Relaxed surfaces of HfSc5Se8 (Immm)

Miller indices refer to the conventional cell with roughly a = 7.7 Å, b = 10.9 Å, c = 7.7 Å. A slab's termination, or an adsorbate's site, needn't be the most stable one. Unless it was free, the lattice is the bulk crystal's, which may come from another functional.

A (101) slab (2 Hf, 10 Sc and 16 Se atoms), relaxed in r2SCAN with the first 14 atoms held:
28
Lattice="7.6358 0 0 0.0993 7.6352 0 0 0 23.1799" pbc="T T F"
Se 5.742 1.827 10.241
Se 1.905 1.88 10.246
Hf 3.822 3.772 10.241
Sc 7.64 3.772 10.241
Se 1.901 5.718 10.241
Se 5.738 5.664 10.236
Sc 3.871 7.59 10.241
Se 3.841 3.791 12.934
Sc 1.911 1.886 12.958
Sc 5.729 1.886 12.958
Se 7.63 3.827 12.958
Sc 1.96 5.704 12.958
Se 3.926 7.58 12.958
Se 7.716 7.616 12.982
Se 7.574 7.477 7.056
Se 3.837 3.787 7.457
Se 7.619 3.754 7.467
Se 3.853 7.569 7.467
Sc 5.76 5.685 7.647
Sc 5.729 1.806 7.68
Sc 1.881 5.706 7.68
Sc 7.647 3.857 15.525
Sc 3.956 7.596 15.525
Hf 7.724 7.624 15.49
Se 1.879 1.854 15.811
Se 5.766 1.898 15.788
Se 1.973 5.741 15.788
Se 5.929 5.853 16.19

A (010) slab (2 Hf, 10 Sc and 16 Se atoms), relaxed in r2SCAN with the first 14 atoms held:
28
Lattice="7.6395 0 0 0 7.7308 0 0 0 23.0979" pbc="T T F"
Hf 0 0 10.234
Sc 3.82 0 10.234
Se 1.896 1.912 10.234
Se 5.743 1.912 10.234
Se 1.896 5.819 10.234
Se 5.743 5.819 10.234
Sc 1.91 1.933 12.916
Sc 5.73 1.933 12.916
Se 0 3.865 12.87
Se 3.82 3.865 12.864
Sc 1.91 5.798 12.916
Sc 5.73 5.798 12.916
Se 0 0 12.968
Se 3.82 0 12.961
Se 0 3.865 7.158
Se 3.82 3.865 7.165
Se 0 0 7.338
Se 3.82 0 7.381
Sc 1.881 1.948 7.703
Sc 5.758 1.948 7.703
Sc 1.881 5.783 7.703
Sc 5.758 5.783 7.703
Hf 3.82 3.865 15.406
Sc 0 3.865 15.496
Se 1.94 2.032 15.623
Se 5.7 2.032 15.623
Se 1.94 5.698 15.623
Se 5.7 5.698 15.623
